Relaxed structures: P4/nmm BiOF(001) on P-43m Cu3NbS4(100)

4 cells of BiOF(001) on 2 of Cu3NbS4(100), with [010] along [011]; the film is strained by +3.3% and +3.3% in the plane and −3.1% along its normal. The learned potential PET-MAD placed the film on the substrate, for up to three pairs of terminations. DFT then relaxed up to 6 Å on each side of the interface, with the rest of the substrate held and the rest of the film rigid, and the same atoms of each slab alone.

The interface (24 Bi, 24 Cu, 24 F, 8 Nb, 24 O and 32 S atoms), relaxed in r2SCAN+rVV10:
136
Lattice="5.4478 5.4478 0 -5.4478 5.4478 0 0 0 53.76" pbc="T T F"
Cu 2.723 2.729 7.363
S 1.376 1.378 8.524
S -1.334 4.114 8.527
S 1.337 6.786 8.525
S -1.372 9.522 8.522
Nb -2.721 2.725 9.707
Nb 2.727 2.726 9.892
Cu 0 2.785 9.855
Cu -2.665 5.447 9.853
Cu 2.659 5.452 9.855
Cu 0.005 8.108 9.857
S 4.041 6.854 11.107
S 1.407 9.488 11.108
S 1.392 4.055 11.212
S -1.394 6.839 11.213
Cu -2.723 2.725 12.504
Cu 2.723 2.725 12.577
S 1.389 1.389 13.929
S -1.389 4.059 13.929
S 4.058 4.059 13.929
S 1.389 6.837 13.929
Nb -2.724 2.724 15.264
Cu 0 2.724 15.264
Nb 2.724 2.724 15.264
Cu -2.724 5.448 15.264
Cu 2.724 5.448 15.264
Cu 0 8.172 15.264
S -1.389 1.389 16.599
S -4.059 4.059 16.599
S 1.389 4.059 16.599
S -1.389 6.837 16.599
Cu -2.724 2.724 17.988
Cu 2.724 2.724 17.988
S 1.389 1.389 19.377
S -1.389 4.059 19.377
S 4.058 4.059 19.377
S 1.389 6.837 19.377
Nb -2.724 2.724 20.712
Cu 0 2.724 20.712
Nb 2.724 2.724 20.712
Cu -2.724 5.448 20.712
Cu 2.724 5.448 20.712
Cu 0 8.172 20.712
S -1.389 1.389 22.046
S -4.059 4.059 22.046
S 1.389 4.059 22.046
S -1.389 6.837 22.046
Cu -2.718 2.729 23.387
Cu 2.725 2.724 23.485
S -1.369 4.075 24.744
S 1.384 6.829 24.741
S -4.027 6.865 24.883
S -1.413 9.48 24.875
Nb -2.716 2.728 26.05
Cu 0.012 2.799 26.118
Cu 2.656 5.444 26.11
Cu -2.645 5.456 26.118
Cu 0 8.101 26.11
Nb -2.718 8.174 26.295
S -1.377 1.377 27.399
S -4.066 4.067 27.401
S 1.326 4.132 27.472
S -1.312 6.77 27.471
Cu 2.687 8.129 28.592
F -1.676 3.766 30.088
F 1.7 7.142 30.118
F 1.699 1.699 30.206
F 3.816 3.815 30.199
Bi 1.543 3.978 30.94
Bi -1.454 6.976 30.947
Bi -1.384 1.461 31.066
Bi -3.977 4.055 31.065
O 0.041 2.749 32.248
O -5.408 5.48 32.219
O -2.691 5.481 32.247
O 0.036 5.481 32.159
O -2.688 2.752 32.346
O 2.772 5.475 32.252
O -2.683 8.203 32.349
O 0.034 8.211 32.251
Bi -1.212 4.226 33.483
Bi 1.296 6.733 33.475
Bi -4.123 6.764 33.526
Bi -1.245 9.642 33.525
F -1.087 1.164 34.398
F 1.195 4.306 34.39
F -4.275 4.352 34.396
F -1.137 6.637 34.392
F -1.327 4.105 36.157
F -4.051 6.829 36.157
F 1.397 6.829 36.157
F -1.327 9.553 36.157
Bi -1.315 1.404 37.018
Bi -4.039 4.128 37.018
Bi 1.409 4.128 37.018
Bi -1.315 6.851 37.018
O -2.68 2.759 38.266
O 0.043 2.759 38.267
O -5.404 5.483 38.266
O -2.681 5.483 38.267
O 0.044 5.483 38.266
O 2.767 5.483 38.267
O -2.68 8.207 38.266
O 0.043 8.207 38.267
Bi -1.311 4.132 39.514
Bi -4.035 6.856 39.514
Bi 1.413 6.856 39.514
Bi -1.311 9.579 39.514
F -1.33 1.377 40.377
F -4.054 4.101 40.377
F 1.394 4.101 40.377
F -1.33 6.825 40.377
F -1.324 3.884 42.121
F -4.048 6.608 42.121
F 1.4 6.608 42.121
F -1.324 9.332 42.121
Bi -1.31 1.57 43.025
Bi -4.034 4.294 43.025
Bi 1.414 4.294 43.025
Bi -1.31 7.018 43.025
O 0.043 0.079 44.271
O -2.681 2.802 44.271
O 0.05 2.803 44.269
O 2.767 2.802 44.271
O -2.674 5.527 44.269
O 0.043 5.526 44.271
O 2.774 5.527 44.269
O 0.05 8.25 44.269
Bi 1.41 1.677 45.548
Bi -1.314 4.401 45.548
Bi 4.133 4.401 45.548
Bi 1.41 7.125 45.548
F 1.402 3.798 46.404
F -1.322 6.522 46.404
F 4.126 6.522 46.404
F 1.402 9.246 46.404

The strained slab of P4/nmm BiOF(001) alone (24 Bi, 24 F and 24 O atoms), relaxed in r2SCAN+rVV10:
72
Lattice="5.4478 5.4478 0 -5.4478 5.4478 0 0 0 30.24" pbc="T T F"
F 1.049 1.081 6.975
F -0.959 3.804 6.975
F 1.05 6.527 6.975
F -0.958 9.253 6.975
Bi -1.175 1.591 7.848
Bi -4.184 4.315 7.848
Bi 1.264 4.315 7.847
Bi -1.174 7.039 7.848
O -0.014 0.058 9.143
O -2.618 2.773 9.095
O 0.104 2.781 9.143
O -2.74 5.497 9.095
O -0.014 5.505 9.142
O 2.708 5.497 9.096
O -2.617 8.22 9.095
O 0.105 8.229 9.142
Bi -1.442 4.245 10.376
Bi 4.006 4.245 10.376
Bi -3.917 6.968 10.375
Bi 1.531 6.969 10.375
F -3.772 3.919 11.274
F 1.676 3.919 11.275
F -1.585 6.64 11.275
F 3.862 6.641 11.275
F -1.321 4.106 13.046
F -4.045 6.829 13.046
F 1.403 6.829 13.046
F -1.321 9.553 13.046
Bi -1.309 1.404 13.907
Bi -4.033 4.128 13.907
Bi 1.415 4.128 13.907
Bi -1.309 6.852 13.907
O -2.674 2.76 15.155
O 0.05 2.76 15.156
O -5.398 5.483 15.155
O -2.674 5.483 15.156
O 0.05 5.483 15.155
O 2.774 5.483 15.156
O -2.674 8.207 15.155
O 0.05 8.207 15.156
Bi -1.305 4.132 16.403
Bi -4.029 6.856 16.403
Bi 1.419 6.856 16.403
Bi -1.305 9.58 16.403
F -1.323 1.378 17.266
F -4.047 4.101 17.266
F 1.4 4.101 17.266
F -1.324 6.825 17.266
F -1.318 3.884 19.01
F -4.042 6.608 19.01
F 1.406 6.608 19.01
F -1.318 9.332 19.01
Bi -1.304 1.57 19.914
Bi -4.028 4.294 19.914
Bi 1.42 4.294 19.914
Bi -1.304 7.018 19.914
O 0.05 0.079 21.16
O -2.674 2.803 21.16
O 0.057 2.803 21.158
O 2.773 2.803 21.16
O -2.667 5.527 21.158
O 0.05 5.527 21.16
O 2.781 5.527 21.158
O 0.057 8.251 21.158
Bi 1.416 1.677 22.437
Bi -1.308 4.401 22.437
Bi 4.14 4.401 22.437
Bi 1.416 7.125 22.437
F 1.408 3.798 23.293
F -1.316 6.522 23.293
F 4.132 6.522 23.293
F 1.408 9.246 23.293
